Relaxed structures from a DFT study of these cases:
- the reaction Hacac → acac* + H* (by O-H scission; Hacac = acetylacetone (enol)) on bare Cu(111)
- the reaction Hacac → C5H7O2* + H* (by C-H scission; Hacac = acetylacetone (enol)) on bare Cu(111)
- acetylacetone (enol) adsorbed on bare Cu(111)

They can include metastable forms and reference structures, such as a clean host or a free molecule. Learned potentials proposed many of the starting structures, and made any amorphous part.

A slab (C5Cu64H8O2), relaxed in r2SCAN+rVV10 with the first 32 atoms held:
79
Lattice="10.07 0 0 -5.035 8.7209 0 0 0 27.5" pbc="T T F"
Cu 0 1.454 6
Cu 2.518 1.454 6
Cu 5.035 1.454 6
Cu 7.552 1.454 6
Cu -1.259 3.634 6
Cu 1.259 3.634 6
Cu 3.776 3.634 6
Cu 6.294 3.634 6
Cu -2.518 5.814 6
Cu 0 5.814 6
Cu 2.518 5.814 6
Cu 5.035 5.814 6
Cu -3.776 7.994 6
Cu -1.259 7.994 6
Cu 1.259 7.994 6
Cu 3.776 7.994 6
Cu 1.259 0.727 8.056
Cu 3.776 0.727 8.056
Cu 6.294 0.727 8.056
Cu 8.811 0.727 8.056
Cu 0 2.907 8.056
Cu 2.518 2.907 8.056
Cu 5.035 2.907 8.056
Cu 7.552 2.907 8.056
Cu -1.259 5.087 8.056
Cu 1.259 5.087 8.056
Cu 3.776 5.087 8.056
Cu 6.294 5.087 8.056
Cu -2.518 7.267 8.056
Cu 0 7.267 8.056
Cu 2.518 7.267 8.056
Cu 5.035 7.267 8.056
Cu 0.001 0.001 10.123
Cu 2.5 0 10.126
Cu 5.026 0.006 10.099
Cu 7.544 0.008 10.093
Cu 1.249 2.186 10.098
Cu 3.769 2.183 10.095
Cu 6.287 2.185 10.096
Cu 8.802 2.184 10.097
Cu -0.009 4.362 10.095
Cu 2.509 4.364 10.099
Cu 5.028 4.361 10.09
Cu 7.543 4.364 10.096
Cu -1.269 6.546 10.103
Cu 1.25 6.547 10.093
Cu 3.766 6.547 10.091
Cu -3.782 6.558 10.123
Cu -0.017 1.477 12.134
Cu 2.51 1.478 12.124
Cu 5.027 1.466 12.133
Cu 7.54 1.462 12.137
Cu -1.269 3.638 12.138
Cu 1.249 3.644 12.141
Cu 3.765 3.639 12.137
Cu 6.282 3.636 12.134
Cu -2.522 5.801 12.135
Cu -0.002 5.813 12.119
Cu 2.503 5.818 12.131
Cu 5.012 5.805 12.102
Cu -1.253 8.002 12.132
Cu 1.254 8 12.132
Cu 3.749 8 12.124
Cu -3.797 8.009 12.236
O -3.787 7.994 14.578
H 0.476 6.016 14.749
H -2.245 8.283 14.716
H 4.11 6.743 14.828
O -1.302 7.979 14.936
H 4.884 5.15 15.07
C -3.84 6.827 15.07
C -1.421 6.724 15.328
C -2.653 6.113 15.398
C 4.9 6.206 15.353
H -2.719 5.093 15.747
C -0.141 6.061 15.658
H -0.293 5.051 16.029
H 4.711 6.263 16.43
H 0.413 6.657 16.387

A slab (C5Cu64H8O2), relaxed in r2SCAN+rVV10 with the first 32 atoms held:
79
Lattice="10.07 0 0 -5.035 8.7209 0 0 0 27.5" pbc="T T F"
Cu 0 1.454 6
Cu 2.518 1.454 6
Cu 5.035 1.454 6
Cu 7.552 1.454 6
Cu -1.259 3.634 6
Cu 1.259 3.634 6
Cu 3.776 3.634 6
Cu 6.294 3.634 6
Cu -2.518 5.814 6
Cu 0 5.814 6
Cu 2.518 5.814 6
Cu 5.035 5.814 6
Cu -3.776 7.994 6
Cu -1.259 7.994 6
Cu 1.259 7.994 6
Cu 3.776 7.994 6
Cu 1.259 0.727 8.056
Cu 3.776 0.727 8.056
Cu 6.294 0.727 8.056
Cu 8.811 0.727 8.056
Cu 0 2.907 8.056
Cu 2.518 2.907 8.056
Cu 5.035 2.907 8.056
Cu 7.552 2.907 8.056
Cu -1.259 5.087 8.056
Cu 1.259 5.087 8.056
Cu 3.776 5.087 8.056
Cu 6.294 5.087 8.056
Cu -2.518 7.267 8.056
Cu 0 7.267 8.056
Cu 2.518 7.267 8.056
Cu 5.035 7.267 8.056
Cu 2.508 0.003 10.094
Cu 5.029 0.005 10.097
Cu 7.546 0.004 10.097
Cu 10.06 0.004 10.096
Cu 1.25 2.181 10.091
Cu 3.768 2.184 10.099
Cu 6.286 2.181 10.095
Cu 8.804 2.183 10.096
Cu -0.011 4.378 10.123
Cu 2.511 4.367 10.092
Cu 5.027 4.367 10.093
Cu 7.546 4.366 10.103
Cu -1.258 6.54 10.126
Cu 1.241 6.541 10.123
Cu 3.768 6.549 10.094
Cu 6.286 6.547 10.099
Cu -0.008 1.456 12.136
Cu 2.508 1.458 12.137
Cu 5.025 1.463 12.14
Cu 7.542 1.458 12.138
Cu -1.275 3.62 12.135
Cu 1.261 3.623 12.105
Cu 3.77 3.637 12.132
Cu 6.275 3.633 12.118
Cu -2.545 5.821 12.133
Cu 2.523 5.819 12.124
Cu 5.019 5.819 12.132
Cu -3.789 8.007 12.133
Cu -1.272 8.018 12.122
Cu 1.255 8.016 12.133
Cu 3.768 8.002 12.137
Cu -0.001 5.827 12.237
O -0.01 5.824 14.571
H 5.789 3.876 14.743
H -1.544 6.123 14.708
H 2.15 4.546 14.801
O -2.492 5.828 14.925
H 1.365 2.971 15.12
C 0.036 4.661 15.075
C -2.383 4.576 15.329
C -1.155 3.959 15.41
C 1.364 4.037 15.36
C 6.4 3.924 15.656
H -1.096 2.942 15.772
H 6.543 2.916 16.038
H 1.573 4.137 16.43
H 5.845 4.531 16.375

A slab (C5Cu64H8O2), relaxed in r2SCAN+rVV10 with the first 32 atoms held:
79
Lattice="10.07 0 0 -5.035 8.7209 0 0 0 27.5" pbc="T T F"
Cu 0 1.454 6
Cu 2.518 1.454 6
Cu 5.035 1.454 6
Cu 7.552 1.454 6
Cu -1.259 3.634 6
Cu 1.259 3.634 6
Cu 3.776 3.634 6
Cu 6.294 3.634 6
Cu -2.518 5.814 6
Cu 0 5.814 6
Cu 2.518 5.814 6
Cu 5.035 5.814 6
Cu -3.776 7.994 6
Cu -1.259 7.994 6
Cu 1.259 7.994 6
Cu 3.776 7.994 6
Cu 1.259 0.727 8.056
Cu 3.776 0.727 8.056
Cu 6.294 0.727 8.056
Cu 8.811 0.727 8.056
Cu 0 2.907 8.056
Cu 2.518 2.907 8.056
Cu 5.035 2.907 8.056
Cu 7.552 2.907 8.056
Cu -1.259 5.087 8.056
Cu 1.259 5.087 8.056
Cu 3.776 5.087 8.056
Cu 6.294 5.087 8.056
Cu -2.518 7.267 8.056
Cu 0 7.267 8.056
Cu 2.518 7.267 8.056
Cu 5.035 7.267 8.056
Cu 2.507 0.005 10.091
Cu 5.031 0.006 10.09
Cu 7.546 0.004 10.096
Cu 10.059 0.002 10.093
Cu 1.249 2.184 10.092
Cu 3.769 2.186 10.098
Cu 6.288 2.185 10.095
Cu 8.802 2.184 10.098
Cu -2.526 4.376 10.126
Cu -0.009 4.366 10.103
Cu 2.512 4.367 10.095
Cu 5.026 4.366 10.098
Cu -3.776 6.539 10.124
Cu -1.276 6.537 10.124
Cu 1.252 6.546 10.097
Cu 3.769 6.547 10.097
Cu -0.007 1.454 12.131
Cu 2.507 1.464 12.13
Cu 5.025 1.461 12.136
Cu 7.538 1.454 12.134
Cu -1.263 3.624 12.131
Cu 1.258 3.635 12.118
Cu 3.763 3.638 12.141
Cu 6.27 3.629 12.125
Cu 0.011 5.823 12.137
Cu 2.51 5.82 12.139
Cu 5.008 5.817 12.135
Cu -3.794 8.014 12.125
Cu -1.262 8.019 12.101
Cu 1.251 8.003 12.134
Cu 3.764 8 12.137
Cu -2.539 5.825 12.238
O -2.496 5.851 14.587
H 1.238 2.992 14.74
H -2.02 4.364 14.73
H -2.361 8.375 14.743
O -1.303 3.675 14.945
C -1.486 6.454 15.064
H -0.627 8.425 15.179
C -0.246 4.375 15.312
C -0.29 5.751 15.373
C -1.578 7.918 15.35
C 0.947 3.562 15.633
H 0.584 6.293 15.705
H 1.785 4.181 15.946
H 0.702 2.832 16.408
H -1.843 8.046 16.406

A slab (C5Cu64H8O2), relaxed in r2SCAN+rVV10 with the first 32 atoms held:
79
Lattice="10.07 0 0 -5.035 8.7209 0 0 0 27.5" pbc="T T F"
Cu 0 1.454 6
Cu 2.518 1.454 6
Cu 5.035 1.454 6
Cu 7.552 1.454 6
Cu -1.259 3.634 6
Cu 1.259 3.634 6
Cu 3.776 3.634 6
Cu 6.294 3.634 6
Cu -2.518 5.814 6
Cu 0 5.814 6
Cu 2.518 5.814 6
Cu 5.035 5.814 6
Cu -3.776 7.994 6
Cu -1.259 7.994 6
Cu 1.259 7.994 6
Cu 3.776 7.994 6
Cu 1.259 0.727 8.056
Cu 3.776 0.727 8.056
Cu 6.294 0.727 8.056
Cu 8.811 0.727 8.056
Cu 0 2.907 8.056
Cu 2.518 2.907 8.056
Cu 5.035 2.907 8.056
Cu 7.552 2.907 8.056
Cu -1.259 5.087 8.056
Cu 1.259 5.087 8.056
Cu 3.776 5.087 8.056
Cu 6.294 5.087 8.056
Cu -2.518 7.267 8.056
Cu 0 7.267 8.056
Cu 2.518 7.267 8.056
Cu 5.035 7.267 8.056
Cu 2.509 0.007 10.1
Cu 5.026 0.005 10.096
Cu 7.549 0.005 10.09
Cu 10.061 0.004 10.093
Cu 1.25 2.187 10.097
Cu 3.768 2.186 10.101
Cu 6.288 2.186 10.092
Cu 8.804 2.182 10.088
Cu -2.527 4.378 10.118
Cu -0.005 4.367 10.095
Cu 2.511 4.367 10.1
Cu 5.025 4.367 10.099
Cu -3.775 6.54 10.126
Cu -1.276 6.541 10.133
Cu 1.252 6.545 10.094
Cu 3.769 6.548 10.098
Cu -0.01 1.459 12.136
Cu 2.503 1.469 12.136
Cu 5.029 1.467 12.131
Cu 7.543 1.458 12.127
Cu -1.257 3.625 12.101
Cu 1.253 3.639 12.137
Cu 3.763 3.641 12.142
Cu 6.274 3.629 12.123
Cu 0.013 5.816 12.134
Cu 2.511 5.822 12.139
Cu 5.009 5.82 12.136
Cu -3.796 8.014 12.124
Cu -1.265 8.022 12.131
Cu 1.259 8.004 12.114
Cu 3.766 8.004 12.139
Cu -2.537 5.815 12.241
O -2.468 5.819 14.571
H -1.999 7.315 14.7
H 7.679 3.318 14.841
H 1.248 8.702 14.762
O -1.288 8.008 14.915
H -0.615 3.255 15.033
C -1.462 5.229 15.068
C -1.532 3.761 15.345
C -0.239 7.318 15.321
C -0.279 5.944 15.403
C 0.945 8.14 15.656
H 0.588 5.409 15.764
H 1.778 7.525 15.988
H 5.72 0.155 16.421
H -1.637 3.614 16.425

A slab (C5Cu64H8O2), relaxed in r2SCAN+rVV10 with the first 32 atoms held:
79
Lattice="10.07 0 0 -5.035 8.7209 0 0 0 27.5" pbc="T T F"
Cu 0 1.454 6
Cu 2.518 1.454 6
Cu 5.035 1.454 6
Cu 7.552 1.454 6
Cu -1.259 3.634 6
Cu 1.259 3.634 6
Cu 3.776 3.634 6
Cu 6.294 3.634 6
Cu -2.518 5.814 6
Cu 0 5.814 6
Cu 2.518 5.814 6
Cu 5.035 5.814 6
Cu -3.776 7.994 6
Cu -1.259 7.994 6
Cu 1.259 7.994 6
Cu 3.776 7.994 6
Cu 1.259 0.727 8.056
Cu 3.776 0.727 8.056
Cu 6.294 0.727 8.056
Cu 8.811 0.727 8.056
Cu 0 2.907 8.056
Cu 2.518 2.907 8.056
Cu 5.035 2.907 8.056
Cu 7.552 2.907 8.056
Cu -1.259 5.087 8.056
Cu 1.259 5.087 8.056
Cu 3.776 5.087 8.056
Cu 6.294 5.087 8.056
Cu -2.518 7.267 8.056
Cu 0 7.267 8.056
Cu 2.518 7.267 8.056
Cu 5.035 7.267 8.056
Cu 2.518 0.002 10.122
Cu 5.018 0 10.126
Cu 7.543 0.006 10.1
Cu 10.062 0.009 10.093
Cu 1.249 2.184 10.097
Cu 3.766 2.186 10.098
Cu 6.286 2.184 10.095
Cu 8.804 2.185 10.096
Cu -0.009 4.364 10.097
Cu 2.509 4.362 10.095
Cu 5.027 4.364 10.098
Cu 7.545 4.361 10.091
Cu 1.249 6.547 10.104
Cu 3.768 6.547 10.092
Cu 6.284 6.547 10.092
Cu -1.264 6.557 10.122
Cu -0.013 1.462 12.137
Cu 2.501 1.475 12.134
Cu 5.027 1.477 12.124
Cu 7.545 1.467 12.133
Cu -1.271 3.637 12.135
Cu 1.249 3.638 12.138
Cu 3.766 3.643 12.14
Cu 6.282 3.639 12.137
Cu -2.541 5.806 12.104
Cu -0.005 5.801 12.137
Cu 2.516 5.813 12.117
Cu 5.02 5.818 12.131
Cu -3.802 8 12.124
Cu 1.264 8.002 12.136
Cu 3.772 8 12.131
Cu -1.279 8.007 12.232
O -1.276 7.969 14.601
H 3.033 6.083 14.731
H 0.252 8.278 14.715
H -3.411 6.629 14.799
O 1.208 7.995 14.921
C -1.302 6.798 15.086
H -2.599 5.083 15.186
C 1.119 6.739 15.317
C -0.1 6.104 15.399
C -2.62 6.157 15.382
C 2.416 6.104 15.64
H -0.143 5.082 15.747
H 2.288 5.087 16.003
H -2.841 6.298 16.446
H 2.955 6.706 16.374

A slab (C5Cu64H8O2), relaxed in r2SCAN+rVV10 with the first 32 atoms held:
79
Lattice="10.07 0 0 -5.035 8.7209 0 0 0 27.5" pbc="T T F"
Cu 0 1.454 6
Cu 2.518 1.454 6
Cu 5.035 1.454 6
Cu 7.552 1.454 6
Cu -1.259 3.634 6
Cu 1.259 3.634 6
Cu 3.776 3.634 6
Cu 6.294 3.634 6
Cu -2.518 5.814 6
Cu 0 5.814 6
Cu 2.518 5.814 6
Cu 5.035 5.814 6
Cu -3.776 7.994 6
Cu -1.259 7.994 6
Cu 1.259 7.994 6
Cu 3.776 7.994 6
Cu 1.259 0.727 8.056
Cu 3.776 0.727 8.056
Cu 6.294 0.727 8.056
Cu 8.811 0.727 8.056
Cu 0 2.907 8.056
Cu 2.518 2.907 8.056
Cu 5.035 2.907 8.056
Cu 7.552 2.907 8.056
Cu -1.259 5.087 8.056
Cu 1.259 5.087 8.056
Cu 3.776 5.087 8.056
Cu 6.294 5.087 8.056
Cu -2.518 7.267 8.056
Cu 0 7.267 8.056
Cu 2.518 7.267 8.056
Cu 5.035 7.267 8.056
Cu 2.515 0.003 10.083
Cu 7.536 0.015 10.144
Cu 10.06 0.007 10.083
Cu 1.244 2.199 10.094
Cu 3.788 2.176 10.109
Cu 8.796 2.19 10.116
Cu -2.509 4.359 10.102
Cu -0.007 4.361 10.06
Cu 2.497 4.36 10.094
Cu 5.027 4.363 10.08
Cu -1.254 6.538 10.104
Cu 3.766 6.546 10.086
Cu 6.288 6.544 10.09
Cu 1.245 6.552 10.128
Cu 5.044 0.016 10.162
Cu 6.291 2.166 10.151
Cu 0.018 1.433 12.11
Cu 2.486 1.461 12.094
Cu 3.756 3.66 12.107
Cu 6.281 3.686 12.094
Cu -2.548 5.83 12.128
Cu 2.545 5.801 12.115
Cu 5.031 5.818 12.133
Cu -3.782 7.995 12.125
Cu -1.301 7.978 12.11
Cu 3.81 7.972 12.105
Cu 4.979 1.505 12.239
Cu 7.608 1.503 12.22
Cu 1.248 3.641 12.175
Cu -1.251 3.667 12.169
Cu -0.023 5.788 12.163
Cu 1.253 7.928 12.202
H 0.006 4.358 13.144
O 1.408 8.196 14.233
C 7.809 1.419 14.3
C 6.551 0.776 14.352
H 8.664 0.792 14.534
C 5.321 1.539 14.53
H 7.861 2.438 14.671
H 5.391 2.609 14.683
H -0.071 7.971 14.707
C 4.15 0.911 14.929
H 2.059 1.257 14.855
O -0.988 8.317 14.979
H 3.026 2.711 15.202
C 2.94 1.64 15.379
H 2.788 1.453 16.446

A slab (C5Cu64H8O2), relaxed in r2SCAN+rVV10 with the first 32 atoms held:
79
Lattice="10.07 0 0 -5.035 8.7209 0 0 0 27.5" pbc="T T F"
Cu 0 1.454 6
Cu 2.518 1.454 6
Cu 5.035 1.454 6
Cu 7.552 1.454 6
Cu -1.259 3.634 6
Cu 1.259 3.634 6
Cu 3.776 3.634 6
Cu 6.294 3.634 6
Cu -2.518 5.814 6
Cu 0 5.814 6
Cu 2.518 5.814 6
Cu 5.035 5.814 6
Cu -3.776 7.994 6
Cu -1.259 7.994 6
Cu 1.259 7.994 6
Cu 3.776 7.994 6
Cu 1.259 0.727 8.056
Cu 3.776 0.727 8.056
Cu 6.294 0.727 8.056
Cu 8.811 0.727 8.056
Cu 0 2.907 8.056
Cu 2.518 2.907 8.056
Cu 5.035 2.907 8.056
Cu 7.552 2.907 8.056
Cu -1.259 5.087 8.056
Cu 1.259 5.087 8.056
Cu 3.776 5.087 8.056
Cu 6.294 5.087 8.056
Cu -2.518 7.267 8.056
Cu 0 7.267 8.056
Cu 2.518 7.267 8.056
Cu 5.035 7.267 8.056
Cu -0.006 0.019 10.121
Cu 2.513 0.016 10.115
Cu 5.029 0.023 10.112
Cu 7.545 0.015 10.114
Cu -1.255 2.175 10.135
Cu 1.244 2.174 10.136
Cu 3.753 2.176 10.113
Cu 6.305 2.176 10.112
Cu -0.005 4.368 10.076
Cu 2.535 4.353 10.105
Cu 5.029 4.361 10.075
Cu 7.523 4.354 10.104
Cu -1.264 6.546 10.089
Cu 1.252 6.545 10.088
Cu 3.769 6.54 10.084
Cu 6.29 6.54 10.084
Cu -1.268 3.703 12.085
Cu 1.252 3.702 12.085
Cu -2.525 5.822 12.134
Cu -0.008 5.834 12.139
Cu 2.509 5.821 12.132
Cu 5.027 5.825 12.121
Cu -3.778 7.942 12.103
Cu 3.762 7.942 12.101
Cu -1.254 7.986 12.125
Cu 1.238 7.986 12.12
Cu -0.008 1.461 12.21
Cu 2.544 1.457 12.198
Cu 5.027 1.46 12.181
Cu 7.51 1.459 12.195
Cu 3.778 3.661 12.171
Cu 6.276 3.662 12.17
H 5.025 2.927 13.11
O 1.365 1.43 13.866
O 8.683 1.428 13.867
C 1.234 2.053 14.979
C 8.815 2.055 14.977
H 2.936 3.302 15.02
H 7.119 3.312 15.009
H 3.217 1.688 15.648
H 6.827 1.703 15.644
C -0.011 2.343 15.551
C 2.496 2.508 15.636
C 7.553 2.519 15.63
H -0.011 2.871 16.494
H 2.335 2.886 16.643
H 7.714 2.901 16.636
